Relaxed structures from a DFT study of the reaction O-Hf(MeCp)2(OMe)* + H2O + H2O → O-Hf(MeCp)2(OH)* + MeOH + H2O (co-reactant's ligand exchange; following O-H* + Hf(MeCp)2Me(OMe) → O-Hf(MeCp)2(OMe)* + CH4; the grafted Hf is bonded to one O of the surface) on α-cristobalite SiO2(101) with 4.9 single silanols per nm²

They can include metastable forms and reference structures, such as a clean host or a free molecule. Learned potentials proposed many of the starting structures, and made any amorphous part.

A slab (C12H30HfO65Si32), relaxed in r2SCAN+rVV10 with the first 40 atoms held:
140
Lattice="12.8567 0 0 -2.0524 12.6918 0 0 0 27.5" pbc="T T F"
H 7.08 2.814 6
H 3.353 5.987 6
H -0.375 9.16 6
H 8.755 12.333 6
H 1.73 0.184 6.474
H 10.859 3.357 6.474
H 7.132 6.53 6.474
H 3.405 9.703 6.474
O 5.86 1.102 7.332
O 2.133 4.275 7.332
O 11.262 7.448 7.332
O 7.535 10.621 7.332
Si 6.589 2.542 7.355
Si 2.862 5.715 7.355
Si -0.866 8.888 7.355
Si 8.264 12.061 7.355
Si 2.254 0.295 7.843
O 9.267 0.518 7.773
Si 11.383 3.467 7.843
O 5.539 3.691 7.773
Si 7.656 6.64 7.843
O 1.812 6.864 7.773
Si 3.929 9.813 7.843
O 10.941 10.037 7.773
O 0 2.816 7.898
O 9.129 5.989 7.898
O 5.402 9.162 7.898
O 1.675 12.335 7.898
Si 5.232 0.017 8.345
O 2.383 1.84 8.29
Si 1.505 3.19 8.345
O 11.512 5.013 8.29
Si 10.634 6.363 8.345
O 7.785 8.186 8.29
Si 6.907 9.536 8.345
O 4.058 11.358 8.29
O 7.806 2.577 8.414
O 4.078 5.75 8.414
O 0.351 8.923 8.414
O 9.481 12.096 8.414
Si 9.11 1.722 8.845
Si 10.776 11.237 8.849
O 10.408 2.681 8.862
Si 5.378 4.89 8.851
O 6.679 5.848 8.863
Si 1.65 8.064 8.854
O 2.952 9.021 8.864
O -0.774 12.188 8.867
O 5.242 0.644 9.831
O 1.543 3.837 9.82
O 10.671 7.013 9.819
O 6.889 10.174 9.832
O 8.958 1.144 10.343
O 5.204 4.289 10.343
O 10.532 10.657 10.336
O 1.462 7.483 10.351
O 0.158 2.126 11.237
O 9.204 5.347 11.209
Si 4.622 0.416 11.301
Si 0.899 3.566 11.268
Si 10.002 6.755 11.257
O 5.483 8.538 11.316
Si 6.267 9.955 11.307
O 1.809 11.68 11.338
O 3.595 1.616 11.645
O -0.152 4.744 11.611
O 8.985 7.955 11.607
O 5.272 11.16 11.705
Si 11.082 10.823 11.848
Si 9.463 1.378 11.861
Si 5.698 4.513 11.869
Si 1.947 7.672 11.887
O -0.309 10.167 11.956
O 10.928 0.758 12.13
O 7.17 3.897 12.125
O 3.418 7.05 12.114
O 9.583 2.947 12.228
O 5.817 6.083 12.209
O -1.624 12.381 12.249
Si 8.714 4.301 12.349
O 2.058 9.229 12.291
O 5.805 0.479 12.398
Si 12.487 1.086 12.369
O 2.058 3.611 12.393
O 11.161 6.746 12.386
Si 4.957 7.44 12.391
O 7.473 9.969 12.387
Si 1.193 10.593 12.373
Si -0.376 5.882 12.743
O 8.409 0.632 12.818
Si 3.377 2.754 12.783
O 4.664 3.739 12.845
O 0.898 6.871 12.83
Si 8.769 9.082 12.751
O 10.062 10.05 12.843
Si 5.077 12.326 12.82
O -0.126 1.752 13.839
O 8.93 4.987 13.815
O 5.129 8.008 13.903
O 1.159 11.174 13.879
H 0.793 1.739 14.147
O 3.025 2.108 14.223
H 9.836 4.948 14.155
O -0.73 5.169 14.168
H 6.038 8.174 14.183
O 8.419 8.361 14.172
H 1.825 11.796 14.218
H -0.347 4.298 14.324
H 8.721 7.453 14.282
O 4.856 11.761 14.297
H 6.913 2.365 14.541
H 3.643 1.491 14.68
H 9.069 0.886 15.162
H 3.349 9.409 15.376
C 7.155 1.967 15.518
O 4.463 0.257 15.59
C 8.3 1.2 15.85
H 4.714 3.195 15.842
H 1.655 12.561 16.041
Hf 4.293 12.343 16.108
H 5.873 9.673 16.208
H 0.93 10.52 16.185
C 3.66 9.905 16.284
C 6.383 2.153 16.691
C 4.999 10.041 16.724
C 5.154 2.986 16.815
C 8.221 0.87 17.214
C 1.325 10.564 17.201
C 2.817 10.551 17.218
H 5.403 3.945 17.277
H 4.396 2.506 17.435
C 7.023 1.44 17.732
H 0.94 9.69 17.733
H 0.921 11.442 17.713
H 8.952 0.304 17.769
C 4.993 10.792 17.919
C 3.646 11.127 18.214
H 5.854 11.05 18.513
H 6.683 1.383 18.756
H 3.301 11.689 19.07

A slab (C12H30HfO65Si32), relaxed in r2SCAN+rVV10 with the first 40 atoms held:
140
Lattice="12.8567 0 0 -2.0524 12.6918 0 0 0 27.5" pbc="T T F"
H 7.08 2.814 6
H 3.353 5.987 6
H -0.375 9.16 6
H 8.755 12.333 6
H 1.73 0.184 6.474
H 10.859 3.357 6.474
H 7.132 6.53 6.474
H 3.405 9.703 6.474
O 5.86 1.102 7.332
O 2.133 4.275 7.332
O 11.262 7.448 7.332
O 7.535 10.621 7.332
Si 6.589 2.542 7.355
Si 2.862 5.715 7.355
Si -0.866 8.888 7.355
Si 8.264 12.061 7.355
Si 2.254 0.295 7.843
O 9.267 0.518 7.773
Si 11.383 3.467 7.843
O 5.539 3.691 7.773
Si 7.656 6.64 7.843
O 1.812 6.864 7.773
Si 3.929 9.813 7.843
O 10.941 10.037 7.773
O 0 2.816 7.898
O 9.129 5.989 7.898
O 5.402 9.162 7.898
O 1.675 12.335 7.898
Si 5.232 0.017 8.345
O 2.383 1.84 8.29
Si 1.505 3.19 8.345
O 11.512 5.013 8.29
Si 10.634 6.363 8.345
O 7.785 8.186 8.29
Si 6.907 9.536 8.345
O 4.058 11.358 8.29
O 7.806 2.577 8.414
O 4.078 5.75 8.414
O 0.351 8.923 8.414
O 9.481 12.096 8.414
Si 9.111 1.723 8.846
Si 10.773 11.237 8.844
O 10.409 2.682 8.861
Si 5.377 4.889 8.852
O 6.678 5.847 8.863
Si 1.651 8.064 8.855
O 2.951 9.023 8.865
O -0.772 12.182 8.869
O 5.242 0.625 9.838
O 1.552 3.841 9.818
O 10.689 7.014 9.817
O 6.883 10.175 9.834
O 8.97 1.15 10.345
O 5.198 4.285 10.341
O 10.494 10.654 10.323
O 1.472 7.49 10.357
O 0.225 2.092 11.234
O 9.235 5.32 11.18
Si 4.662 0.415 11.328
Si 0.934 3.548 11.273
Si 10.024 6.732 11.251
O 5.504 8.526 11.32
Si 6.286 9.946 11.32
O 1.839 11.68 11.395
O -0.139 4.705 11.627
O 8.998 7.922 11.605
O 3.628 1.608 11.664
Si 11.074 10.797 11.82
O 5.295 11.136 11.76
Si 9.497 1.373 11.859
Si 5.711 4.499 11.863
Si 1.956 7.655 11.895
O -0.311 10.132 11.858
O 10.97 0.761 12.102
O 7.19 3.886 12.086
O 3.434 7.056 12.12
O 9.606 2.941 12.243
O 5.831 6.069 12.203
Si 8.73 4.291 12.331
O 2.039 9.211 12.334
Si 1.167 10.568 12.34
O -1.606 12.342 12.253
O 5.866 0.485 12.392
Si 12.529 1.064 12.365
O 2.098 3.612 12.388
O 11.182 6.721 12.381
Si 4.98 7.429 12.394
O 7.51 9.947 12.381
Si -0.362 5.85 12.75
O 8.467 0.613 12.821
Si 3.402 2.741 12.805
O 0.914 6.841 12.832
Si 8.791 9.045 12.752
O 10.097 10.004 12.841
O 4.694 3.726 12.856
Si 5.121 12.326 12.86
O -0.083 1.724 13.835
O 8.927 5.014 13.783
O 1.091 11.208 13.845
O 5.168 7.986 13.907
H 0.836 1.723 14.145
O 3.028 2.099 14.234
H 9.809 4.929 14.168
O -0.715 5.158 14.183
H 6.084 8.114 14.186
O 8.447 8.318 14.169
H 6.925 2.438 14.322
H 8.714 7.395 14.254
H -0.325 4.295 14.358
O 4.928 11.814 14.355
H 0.624 10.663 14.484
H 3.658 1.511 14.731
H 2.656 9.403 15.028
H 2.042 12.303 15.101
H 9.111 1.11 15.165
C 7.148 2.155 15.342
O 4.561 0.335 15.549
H 4.833 3.602 15.482
C 8.306 1.465 15.789
H 5.353 9.534 15.88
C 2.442 9.463 16.095
Hf 4.378 12.554 16.128
H 1.454 9.901 16.252
C 6.329 2.43 16.462
C 5.067 3.223 16.475
H 2.399 8.438 16.475
C 4.881 10.11 16.659
H 4.215 2.633 16.817
C 3.485 10.238 16.829
H 5.172 4.078 17.147
C 8.19 1.285 17.181
C 6.957 1.857 17.592
C 5.531 10.907 17.624
H 6.599 11.009 17.743
H 8.908 0.797 17.821
C 3.275 11.131 17.913
H 2.311 11.449 18.285
C 4.532 11.534 18.413
H 6.58 1.902 18.604
H 4.702 12.201 19.243

A slab (C12H30HfO65Si32), relaxed in r2SCAN+rVV10 with the first 40 atoms held:
140
Lattice="12.8567 0 0 -2.0524 12.6918 0 0 0 27.5" pbc="T T F"
H 7.08 2.814 6
H 3.353 5.987 6
H -0.375 9.16 6
H 8.755 12.333 6
H 1.73 0.184 6.474
H 10.859 3.357 6.474
H 7.132 6.53 6.474
H 3.405 9.703 6.474
O 5.86 1.102 7.332
O 2.133 4.275 7.332
O 11.262 7.448 7.332
O 7.535 10.621 7.332
Si 6.589 2.542 7.355
Si 2.862 5.715 7.355
Si -0.866 8.888 7.355
Si 8.264 12.061 7.355
Si 2.254 0.294 7.843
O 9.266 0.518 7.774
Si 11.383 3.467 7.843
O 5.539 3.691 7.774
Si 7.656 6.64 7.843
O 1.812 6.864 7.774
Si 3.929 9.813 7.843
O 10.942 10.037 7.774
O 0 2.816 7.898
O 9.129 5.989 7.898
O 5.402 9.162 7.898
O 1.675 12.335 7.898
Si 5.232 0.017 8.345
O 2.383 1.84 8.29
Si 1.505 3.19 8.345
O 11.512 5.013 8.29
Si 10.634 6.363 8.345
O 7.785 8.186 8.29
Si 6.907 9.536 8.345
O 4.058 11.358 8.29
O 7.806 2.577 8.414
O 4.078 5.75 8.414
O 0.351 8.923 8.414
O 9.48 12.096 8.414
Si 9.11 1.722 8.845
Si 10.775 11.237 8.849
O 10.408 2.681 8.863
Si 5.378 4.89 8.852
O 6.679 5.848 8.864
Si 1.65 8.064 8.855
O 2.952 9.02 8.865
O -0.774 12.188 8.867
O 5.242 0.643 9.832
O 1.543 3.837 9.82
O 10.672 7.013 9.819
O 6.889 10.174 9.833
O 8.957 1.144 10.343
O 5.204 4.291 10.344
O 10.531 10.658 10.336
O 1.462 7.483 10.351
O 0.159 2.126 11.238
O 9.206 5.347 11.209
Si 4.623 0.415 11.301
Si 0.9 3.566 11.268
Si 10.003 6.755 11.257
O 5.485 8.536 11.316
Si 6.268 9.954 11.308
O 1.81 11.679 11.339
O 3.596 1.615 11.646
O -0.151 4.744 11.612
O 8.987 7.955 11.607
O 5.273 11.158 11.708
Si 11.082 10.823 11.848
Si 9.464 1.377 11.861
Si 5.698 4.513 11.87
Si 1.947 7.672 11.887
O -0.309 10.166 11.955
O 10.929 0.757 12.127
O 7.171 3.897 12.125
O 3.419 7.05 12.111
O 9.583 2.947 12.228
O 5.817 6.082 12.212
O -1.623 12.381 12.249
Si 8.715 4.301 12.349
O 2.059 9.228 12.292
O 5.806 0.478 12.399
Si 12.487 1.085 12.369
O 2.06 3.611 12.392
O 11.162 6.746 12.386
Si 4.957 7.44 12.391
O 7.475 9.969 12.388
Si 1.193 10.592 12.374
Si -0.375 5.881 12.744
O 8.41 0.631 12.818
Si 3.378 2.753 12.783
O 4.666 3.737 12.847
O 0.9 6.87 12.831
Si 8.771 9.081 12.752
O 10.064 10.05 12.843
Si 5.079 12.325 12.822
O -0.128 1.752 13.839
O 8.931 4.987 13.816
O 5.126 8.01 13.903
O 1.157 11.173 13.88
H 0.79 1.737 14.149
O 3.026 2.106 14.223
H 9.836 4.947 14.155
O -0.729 5.17 14.169
H 6.033 8.177 14.186
O 8.422 8.36 14.173
H 1.823 11.793 14.221
H -0.344 4.301 14.328
H 8.723 7.451 14.282
O 4.859 11.763 14.299
H 6.911 2.368 14.539
H 3.643 1.488 14.678
H 9.072 0.891 15.154
H 3.358 9.412 15.387
C 7.157 1.971 15.515
O 4.468 0.258 15.589
C 8.305 1.206 15.843
H 4.69 3.164 15.857
Hf 4.299 12.349 16.11
H 1.662 12.57 16.05
H 5.88 9.681 16.223
H 0.935 10.523 16.188
C 3.666 9.911 16.294
C 6.39 2.157 16.691
C 5.005 10.051 16.735
C 5.164 2.994 16.821
C 8.231 0.876 17.208
H 5.428 3.971 17.235
C 1.329 10.571 17.204
C 2.821 10.559 17.224
H 4.429 2.541 17.488
C 7.035 1.447 17.73
H 0.943 9.698 17.738
H 0.923 11.45 17.713
H 8.964 0.311 17.761
C 4.995 10.804 17.929
C 3.647 11.139 18.219
H 5.854 11.068 18.523
H 6.698 1.39 18.756
H 3.3 11.703 19.073

A slab (C12H30HfO65Si32), relaxed in r2SCAN+rVV10 with the first 40 atoms held:
140
Lattice="12.8567 0 0 -2.0524 12.6918 0 0 0 27.5" pbc="T T F"
H 7.08 2.814 6
H 3.353 5.987 6
H -0.375 9.16 6
H 8.755 12.333 6
H 1.73 0.184 6.474
H 10.859 3.357 6.474
H 7.132 6.53 6.474
H 3.405 9.703 6.474
O 5.86 1.102 7.332
O 2.133 4.275 7.332
O 11.262 7.448 7.332
O 7.535 10.621 7.332
Si 6.589 2.542 7.355
Si 2.862 5.715 7.355
Si -0.866 8.888 7.355
Si 8.264 12.061 7.355
Si 2.254 0.294 7.843
O 9.266 0.518 7.774
Si 11.383 3.467 7.843
O 5.539 3.691 7.774
Si 7.656 6.64 7.843
O 1.812 6.864 7.774
Si 3.929 9.813 7.843
O 10.942 10.037 7.774
O 0 2.816 7.898
O 9.129 5.989 7.898
O 5.402 9.162 7.898
O 1.675 12.335 7.898
Si 5.232 0.017 8.345
O 2.383 1.84 8.29
Si 1.505 3.19 8.345
O 11.512 5.013 8.29
Si 10.634 6.363 8.345
O 7.785 8.186 8.29
Si 6.907 9.536 8.345
O 4.058 11.358 8.29
O 7.806 2.577 8.414
O 4.078 5.75 8.414
O 0.351 8.923 8.414
O 9.48 12.096 8.414
Si 9.106 1.722 8.836
Si 10.775 11.239 8.849
O 10.41 2.674 8.865
Si 5.378 4.893 8.857
O 6.682 5.846 8.864
Si 1.648 8.067 8.857
O 2.955 9.016 8.865
O -0.775 12.19 8.866
O 5.287 0.617 9.845
O 1.541 3.784 9.847
O 10.644 6.999 9.83
O 6.952 10.17 9.823
O 8.892 1.12 10.308
O 10.533 10.68 10.343
O 5.189 4.343 10.366
O 1.434 7.521 10.364
O 5.543 8.456 11.229
O 1.774 11.63 11.247
Si 4.655 0.33 11.299
O 0.133 2.11 11.324
Si 0.917 3.526 11.308
O 9.294 5.287 11.281
Si 10.03 6.728 11.296
Si 6.306 9.887 11.268
O 3.647 1.547 11.65
O 5.259 11.058 11.617
O -0.101 4.725 11.653
O 8.989 7.898 11.685
Si 9.407 1.297 11.822
Si 5.707 4.507 11.895
Si 1.952 7.679 11.892
Si 11.077 10.823 11.859
O 10.871 0.626 12.001
O 3.434 7.061 12.03
O -0.314 10.169 11.956
O 7.184 3.887 12.066
O 9.563 2.849 12.237
O 5.788 6.057 12.349
O -1.648 12.375 12.317
Si 12.385 1.039 12.37
O 2.086 3.516 12.431
Si 8.727 4.23 12.376
O 11.227 6.753 12.383
Si 4.966 7.446 12.363
O 2.048 9.226 12.363
O 7.472 9.904 12.387
Si 1.193 10.596 12.355
O 5.775 0.279 12.46
O 8.365 0.534 12.769
Si 3.431 2.681 12.778
O 4.69 3.682 12.847
Si -0.335 5.874 12.772
Si 8.79 9.059 12.804
O 10.065 10.047 12.845
Si 5.09 12.158 12.805
O 0.95 6.849 12.855
O 12.484 1.744 13.848
O 5.181 8.118 13.831
O 1.282 11.256 13.837
O 8.865 4.833 13.875
H 5.012 9.066 13.931
H 1.196 12.213 13.92
O 3.232 1.925 14.218
H 9.747 5.074 14.182
O -0.68 5.166 14.199
O 5.064 11.418 14.218
H -0.407 4.247 14.292
O 8.619 8.465 14.299
H 7.941 11.784 14.339
H 11.93 1.352 14.534
H 7.838 7.923 14.452
H 2.38 2.071 14.639
H 9.239 1.629 14.876
C 7.755 12.203 15.317
C 9.427 0.847 15.597
H 2.736 10.379 15.557
H 5.579 1.259 15.769
O 6.522 1.115 15.88
Hf 5.358 12.07 16.111
H 4.902 8.936 16.266
H 3.69 0.013 16.387
C 3.361 10.546 16.422
C 7.762 11.489 16.536
H 8.013 10.445 16.651
C 4.514 9.801 16.785
C 9.217 0.976 16.994
H 8.078 2.775 17.121
C 3.19 11.59 17.353
C 2.072 12.576 17.38
C 7.398 12.397 17.567
H 4.456 0.858 17.745
C 8.822 2.229 17.701
H 9.688 2.881 17.844
C 5.057 10.384 17.948
H 1.272 12.23 18.039
C 4.263 11.508 18.284
H 5.937 10.048 18.473
H 7.321 12.167 18.62
H 8.403 2.015 18.686
H 4.422 12.177 19.118
